Relaxed structures from a DFT study of these cases:
- an N dangling bond (backed by three Ga) with added H near the interface of SiO2 on the polar faces of GaN
- an N dangling bond (backed by three Ga) near the interface of SiO2 on the polar faces of GaN

They can include metastable forms and reference structures, such as a clean host or a free molecule. Learned potentials proposed many of the starting structures, and made any amorphous part.

A periodic cell (Ga79H5N75O73Si33, charge +1), relaxed in HSE06:
265
Lattice="11.4786 0 0 -0.4415 11.4701 0 0.483 -0.349 25.1699" pbc="T T T"
N 8.454 7.217 0.496
N 2.327 8.857 0.452
N 3.883 2.536 0.696
N 9.369 4.2 0.679
N 6.217 4.885 0.686
N 3.208 5.718 0.684
N 0.114 6.513 0.708
N 5.421 8.012 0.685
N 4.59 11.099 0.694
N 7.19 1.898 0.824
N 0.954 3.478 0.829
N 10.715 9.584 0.805
N 7.717 10.372 0.811
N 1.903 0.47 0.937
N 10.322 1.204 0.872
Ga 7.995 5.436 1.245
Ga 5.812 3.134 1.298
Ga 11.099 4.774 1.347
Ga 1.875 7.063 1.262
Ga 10.246 7.754 1.257
Ga 7.206 8.559 1.315
Ga 4.082 9.318 1.264
Ga 1.027 10.067 1.341
Ga 6.773 0.106 1.419
Ga 8.964 2.445 1.399
Ga 2.711 3.981 1.365
Ga 4.977 6.202 1.351
Ga 3.725 0.785 1.523
Ga 0.535 1.728 1.537
Ga 9.451 10.904 1.465
N 8.032 5.487 3.224
N 1.885 7.04 3.236
N 10.231 7.776 3.233
N 4.081 9.302 3.241
N 8.922 2.437 3.347
N 5.795 3.159 3.257
N 2.757 3.955 3.298
N 11.129 4.728 3.3
N 4.966 6.248 3.28
N 7.178 8.537 3.263
N 1.008 10.06 3.286
N 6.741 0.111 3.351
N 3.665 0.868 3.413
N 0.558 1.676 3.434
N 9.405 10.848 3.388
Ga 9.355 4.238 3.941
Ga 6.281 4.96 3.91
Ga 3.199 5.755 3.921
Ga 0.102 6.524 3.899
Ga 8.485 7.252 3.925
Ga 5.41 8.031 3.924
Ga 2.335 8.801 3.945
Ga 10.719 9.538 3.947
Ga 1.871 0.363 3.999
Ga 10.252 1.17 4.021
Ga 7.149 1.913 3.956
Ga 4.064 2.683 3.997
Ga 0.983 3.48 3.984
Ga 7.633 10.308 3.973
Ga 4.55 11.049 4.004
N 1.872 0.371 5.93
N 7.144 1.919 5.895
N 4.061 2.689 5.931
N 0.984 3.459 5.907
N 9.353 4.237 5.885
N 6.282 4.975 5.865
N 3.21 5.747 5.863
N 0.109 6.517 5.862
N 8.485 7.266 5.881
N 5.413 8.034 5.885
N 2.335 8.818 5.893
N 10.728 9.55 5.891
N 7.622 10.315 5.918
N 4.534 11.074 5.941
N 10.26 1.158 5.957
Ga 8.911 2.449 6.518
Ga 5.84 3.209 6.549
Ga 11.128 4.726 6.517
Ga 4.97 6.25 6.548
Ga 1.891 7.023 6.496
Ga 10.249 7.782 6.531
Ga 9.398 10.812 6.548
Ga 6.747 0.129 6.56
Ga 3.635 0.885 6.555
Ga 0.57 1.671 6.562
Ga 2.733 3.988 6.551
Ga 8.027 5.496 6.564
Ga 7.173 8.537 6.567
Ga 4.099 9.29 6.581
Ga 0.995 10.066 6.581
N 8.899 2.445 8.442
N 1.915 7.031 8.418
N 6.752 0.132 8.51
N 3.628 0.893 8.498
N 0.588 1.661 8.51
N 5.828 3.219 8.488
N 2.702 3.999 8.484
N 11.123 4.705 8.455
N 8.01 5.5 8.528
N 4.975 6.257 8.511
N 10.245 7.788 8.48
N 7.181 8.547 8.525
N 4.114 9.301 8.546
N 0.999 10.079 8.546
N 9.419 10.8 8.489
Ga 10.248 1.166 9.005
Ga 0.143 6.509 8.988
Ga 7.148 1.94 9.126
Ga 4.034 2.719 9.059
Ga 9.352 4.213 9.111
Ga 2.317 8.781 9.136
Ga 4.534 11.123 9.118
Ga 1.889 0.387 9.22
Ga 0.957 3.451 9.179
Ga 6.249 4.975 9.234
Ga 3.202 5.761 9.169
Ga 8.493 7.272 9.191
Ga 5.448 8.009 9.201
Ga 10.732 9.532 9.208
Ga 7.658 10.332 9.165
N 10.216 1.179 10.877
N 3.973 2.754 10.94
N 0.208 6.514 10.85
N 9.339 4.203 11.047
N 7.11 1.95 11.068
N 3.214 5.759 11.09
N 2.358 8.793 11.077
N 7.725 10.363 11.11
N 4.521 11.143 11.099
N 0.88 3.423 11.194
N 6.203 4.951 11.244
N 8.492 7.267 11.167
N 5.47 8.042 11.219
N 10.779 9.48 11.246
N 1.914 0.401 11.268
Ga 4.112 9.332 11.461
Ga 8.908 2.413 11.649
Ga 11.087 4.838 11.588
Ga 6.785 0.156 11.699
Ga 3.732 1.042 11.72
Ga 0.417 1.566 11.691
Ga 5.706 3.115 11.721
Ga 10.334 7.587 11.659
Ga 9.525 10.905 11.669
Ga 2.699 3.993 11.782
Ga 8.006 5.445 11.766
Ga 1.879 6.993 11.77
Ga 7.254 8.618 11.89
Ga 1.089 10.03 11.916
Ga 4.897 6.26 11.962
O 10.616 6.046 13.036
O 10.951 0.339 13.164
O 4.879 2.072 13.202
H 2.701 3.938 13.312
H 1.663 6.941 13.286
O 6.628 -0.146 13.441
O 8.945 2.006 13.412
O 8.187 5.304 13.554
O 1.54 9.801 13.65
O 7.37 8.963 13.681
O 4.767 6.368 13.787
Si 9.822 0.944 14.237
Si 9.605 5.584 14.237
Si 7.058 10.384 14.405
O 8.493 11.14 14.726
Si 4.964 2.447 14.806
O 6.068 3.652 14.88
O 3.167 8.08 14.93
O 10.16 4.265 14.959
Si 2.405 9.503 14.961
O 3.557 10.648 15.038
Si 3.93 6.671 15.137
O 3.515 2.93 15.328
O 9.621 6.836 15.264
O 10.589 1.695 15.444
O 2.818 5.491 15.375
O 5.435 1.23 15.743
O 0.991 3.508 15.706
O 6.112 10.286 15.736
Si 10.902 3.213 15.93
Si 2.501 4.019 15.962
O 7.383 5.846 16.039
Si 4.75 11.121 16.024
Si 6.791 4.319 16.169
O 1.52 9.569 16.297
Si 8.53 6.951 16.437
O 4.801 6.782 16.545
O 7.916 3.302 16.712
O 8.205 8.528 16.668
O 10.505 9.896 16.876
O 5.644 4.443 17.31
O 10.362 3.353 17.466
Si 0.499 9.598 17.513
Si 9.029 9.657 17.502
O 2.647 4.058 17.553
O 4.261 10.912 17.558
O 8.116 10.976 17.707
Si 5.288 5.931 17.859
O 9.129 6.474 17.861
Si 8.838 3.212 18.048
O 0.525 8.165 18.292
O 0.937 10.793 18.543
O 6.618 6.428 18.699
O 8.602 1.832 18.836
Si 2.772 4.841 18.94
O 4.084 5.797 18.924
Si 8.051 0.332 19.018
O 9.392 9.206 19.022
Si 4.926 -0.136 19.101
O 8.381 4.37 19.097
Si 8.156 5.975 19.057
O 6.47 0.287 19.233
O 1.478 5.782 19.197
O 4.094 1.201 19.499
Si 1.02 7.289 19.563
O 2.937 3.664 20.027
Si 1.229 -0.156 20.075
O 4.082 10.076 20.073
O 2.322 8.036 20.162
O 1.684 1.377 20.348
Si 3.134 2.121 20.425
O 8.639 6.629 20.45
Si 9.467 10.115 20.364
O 8.198 11.103 20.363
O 10.73 11.107 20.498
O 11.281 7.148 20.652
Si 2.895 9.341 20.916
O 1.69 10.406 21.053
Si 9.81 7.379 21.276
O 9.517 8.96 21.477
O 3.818 2.26 21.909
O 3.266 8.83 22.418
O 9.702 6.793 22.814
O 4.887 0.2 22.883
Si 4.861 1.798 23.029
O 5.691 8.997 23.439
O 6.283 2.381 23.453
O 4.89 4.427 23.49
O 2.321 5.158 23.502
O 9.894 2.284 23.578
O 8.445 4.516 23.616
O 11.118 4.653 23.561
O 6.982 6.574 23.631
O 1.108 7.81 23.588
O 7.734 -0.262 23.752
O 1.267 1.214 23.775
O 4.324 6.9 23.8
O 8.309 8.645 23.815
Si 2.382 8.755 23.784
O 9.888 10.71 23.797
Ga 6.662 4.179 23.891
Ga 0.769 6.014 23.911
Si 8.554 7.057 23.918
O 2.05 10.368 23.876
Ga 5.551 10.711 23.904
Si 9.849 3.818 24.026
Ga 10.935 0.921 24.074
Si 3.773 5.394 24.058
Si 5.756 7.583 24.09
Si 8.428 10.19 24.204
Si 2.45 0.393 24.414
O 3.83 1.766 24.516
H 7.692 1.467 24.971
H 1.423 3.062 24.979
H 11.152 9.319 24.956

A periodic cell (Ga79H5N75O73Si33, charge -1), relaxed in HSE06:
265
Lattice="11.4786 0 0 -0.4415 11.4701 0 0.483 -0.349 25.1699" pbc="T T T"
N 8.459 7.218 0.52
N 2.302 8.861 0.456
N 4.593 11.12 0.619
N 9.384 4.199 0.719
N 3.222 5.744 0.722
N 0.121 6.493 0.737
N 5.408 8.024 0.704
N 6.25 4.896 0.761
N 10.708 9.575 0.841
N 1.877 0.464 0.864
N 10.312 1.204 0.927
N 7.201 1.937 0.91
N 1.004 3.481 0.864
N 7.716 10.366 0.861
N 4.106 2.726 1.117
Ga 4.072 9.366 1.232
Ga 3.726 0.949 1.319
Ga 8.006 5.44 1.271
Ga 1.889 7.066 1.276
Ga 10.253 7.747 1.262
Ga 7.193 8.559 1.332
Ga 1.03 10.104 1.33
Ga 6.748 0.134 1.395
Ga 8.969 2.447 1.448
Ga 2.799 3.964 1.412
Ga 11.129 4.747 1.376
Ga 4.992 6.202 1.377
Ga 0.57 1.718 1.512
Ga 5.829 3.18 1.504
Ga 9.452 10.903 1.5
N 4.09 9.319 3.233
N 11.135 4.737 3.335
N 8.058 5.511 3.265
N 4.981 6.264 3.322
N 1.892 7.063 3.26
N 10.246 7.785 3.253
N 7.186 8.545 3.288
N 1.011 10.074 3.294
N 6.749 0.128 3.358
N 3.664 0.86 3.358
N 0.579 1.686 3.435
N 8.954 2.446 3.403
N 2.732 4.014 3.392
N 9.413 10.854 3.427
N 5.898 3.208 3.459
Ga 4.077 2.688 3.893
Ga 3.207 5.778 3.947
Ga 0.117 6.532 3.902
Ga 8.503 7.269 3.937
Ga 5.409 8.053 3.921
Ga 2.345 8.827 3.931
Ga 10.737 9.548 3.947
Ga 1.911 0.382 3.967
Ga 10.287 1.18 4.024
Ga 7.188 1.913 4.01
Ga 0.995 3.489 4
Ga 9.366 4.251 3.964
Ga 6.313 5.002 3.976
Ga 7.63 10.325 3.969
Ga 4.536 11.085 3.961
N 1.885 0.383 5.929
N 4.073 2.698 5.915
N 0.986 3.466 5.939
N 9.365 4.251 5.921
N 6.302 5.013 5.933
N 3.226 5.775 5.902
N 0.122 6.528 5.883
N 8.502 7.282 5.906
N 5.423 8.055 5.901
N 2.346 8.833 5.9
N 10.742 9.559 5.906
N 7.634 10.325 5.931
N 4.546 11.088 5.936
N 10.28 1.166 5.978
N 7.174 1.915 5.954
Ga 3.651 0.908 6.523
Ga 8.934 2.457 6.532
Ga 5.843 3.218 6.523
Ga 2.755 3.991 6.524
Ga 11.143 4.737 6.525
Ga 1.903 7.042 6.5
Ga 10.266 7.794 6.533
Ga 9.411 10.822 6.54
Ga 6.753 0.131 6.561
Ga 0.59 1.676 6.559
Ga 8.047 5.513 6.587
Ga 4.98 6.276 6.564
Ga 7.184 8.55 6.564
Ga 4.109 9.314 6.568
Ga 1.012 10.085 6.567
N 1.923 7.046 8.433
N 6.764 0.137 8.524
N 3.64 0.903 8.494
N 0.602 1.669 8.524
N 8.919 2.455 8.465
N 5.84 3.229 8.489
N 2.717 4.011 8.482
N 11.136 4.718 8.475
N 4.986 6.273 8.534
N 10.258 7.799 8.493
N 7.194 8.557 8.536
N 1.012 10.09 8.55
N 9.431 10.81 8.496
N 8.029 5.511 8.557
N 4.123 9.313 8.553
Ga 10.264 1.173 9.004
Ga 4.047 2.729 9.04
Ga 0.154 6.521 8.992
Ga 7.158 1.95 9.113
Ga 9.368 4.221 9.12
Ga 2.328 8.795 9.132
Ga 4.542 11.135 9.105
Ga 1.907 0.395 9.204
Ga 0.977 3.463 9.163
Ga 6.26 4.982 9.224
Ga 3.211 5.77 9.161
Ga 8.507 7.284 9.191
Ga 5.459 8.024 9.196
Ga 10.744 9.545 9.197
Ga 7.67 10.341 9.159
N 10.23 1.185 10.885
N 3.984 2.759 10.931
N 0.217 6.522 10.861
N 7.12 1.957 11.068
N 9.352 4.207 11.062
N 3.223 5.767 11.09
N 2.368 8.802 11.084
N 7.738 10.37 11.111
N 4.53 11.152 11.095
N 0.895 3.434 11.194
N 6.212 4.956 11.247
N 8.504 7.273 11.176
N 5.481 8.052 11.222
N 10.789 9.487 11.243
N 1.925 0.406 11.275
Ga 4.124 9.342 11.447
Ga 8.917 2.415 11.649
Ga 11.099 4.843 11.589
Ga 6.793 0.162 11.683
Ga 3.741 1.048 11.708
Ga 0.437 1.581 11.666
Ga 5.714 3.12 11.705
Ga 10.344 7.6 11.652
Ga 9.536 10.908 11.666
Ga 2.713 3.999 11.771
Ga 8.015 5.449 11.76
Ga 1.89 7 11.768
Ga 4.908 6.268 11.947
Ga 7.265 8.624 11.878
Ga 1.093 10.034 11.912
O 10.628 6.035 13.051
O 10.942 0.316 13.174
O 4.872 2.064 13.198
H 2.72 3.932 13.302
H 1.675 6.939 13.284
O 6.637 -0.144 13.428
O 8.946 2 13.415
O 8.184 5.305 13.552
O 7.386 8.961 13.672
O 1.482 9.769 13.659
O 4.778 6.379 13.778
Si 9.818 0.931 14.236
Si 9.602 5.577 14.235
Si 7.059 10.378 14.39
O 8.481 11.139 14.741
Si 4.947 2.428 14.8
O 6.052 3.631 14.884
O 3.153 8.071 14.926
O 10.136 4.254 14.971
Si 2.376 9.487 14.951
O 3.534 10.632 14.99
Si 3.922 6.663 15.115
O 3.5 2.917 15.328
O 2.806 5.481 15.316
O 9.612 6.823 15.271
O 10.582 1.681 15.447
O 5.407 1.201 15.732
O 0.973 3.5 15.687
O 6.095 10.258 15.702
Si 10.886 3.2 15.93
Si 2.483 4.022 15.93
O 7.367 5.826 16.033
Si 4.73 11.085 15.989
Si 6.774 4.302 16.171
O 1.51 9.55 16.3
Si 8.514 6.929 16.438
O 4.782 6.76 16.53
O 7.899 3.284 16.709
O 8.182 8.504 16.669
O 10.489 9.853 16.865
O 5.625 4.428 17.308
O 10.344 3.332 17.468
O 2.618 4.114 17.513
Si 0.483 9.578 17.516
Si 9.012 9.634 17.499
O 4.247 10.818 17.506
O 8.103 10.957 17.691
Si 5.269 5.92 17.852
O 9.113 6.447 17.859
Si 8.817 3.189 18.049
O 0.523 8.156 18.31
O 0.901 10.787 18.525
O 6.603 6.415 18.68
O 8.572 1.806 18.823
Si 2.748 4.851 18.926
O 4.063 5.805 18.913
Si 4.884 -0.187 19.046
Si 8.013 0.304 19.003
O 9.369 9.186 19.017
O 8.358 4.35 19.091
Si 8.136 5.958 19.059
O 6.428 0.257 19.166
O 1.461 5.79 19.21
O 4.005 1.148 19.315
Si 0.992 7.288 19.603
O 2.909 3.638 19.954
O 4.031 10.029 20.011
Si 1.2 -0.15 20.058
O 2.272 8.033 20.237
O 1.652 1.386 20.28
Si 3.133 2.086 20.322
O 8.161 11.075 20.343
O 8.604 6.617 20.444
Si 9.437 10.095 20.365
O 10.7 11.089 20.475
O 11.229 7.124 20.65
Si 2.874 9.358 20.948
O 1.682 10.443 21.038
Si 9.767 7.353 21.302
O 9.486 8.941 21.474
O 3.936 2.191 21.706
O 5.315 0.057 22.385
O 3.243 8.91 22.464
O 9.64 6.751 22.817
Si 4.824 1.508 22.868
O 5.731 8.968 23.426
O 6.098 2.261 23.51
O 4.952 4.534 23.472
O 1.137 7.65 23.532
O 9.803 2.253 23.627
O 11.057 4.62 23.56
O 2.345 5.051 23.561
O 1.119 1.169 23.738
O 8.363 4.433 23.673
O 6.971 6.586 23.663
O 7.787 -0.253 23.814
O 4.264 6.936 23.829
O 8.338 8.641 23.842
Si 2.31 8.697 23.8
Ga 5.594 10.71 23.807
O 1.684 10.204 23.878
O 9.905 10.666 23.85
O 3.692 1.06 23.995
Ga 6.589 3.987 23.996
Ga 0.786 5.897 23.952
Si 8.523 7.052 23.952
Ga 10.856 0.905 24.126
Si 9.793 3.788 24.067
Si 3.793 5.39 24.1
Si 5.731 7.57 24.106
Si 2.321 0.284 24.281
Si 8.443 10.173 24.264
H 1.497 3.068 25.013
H 11.137 9.349 24.996
H 7.653 1.552 25.056
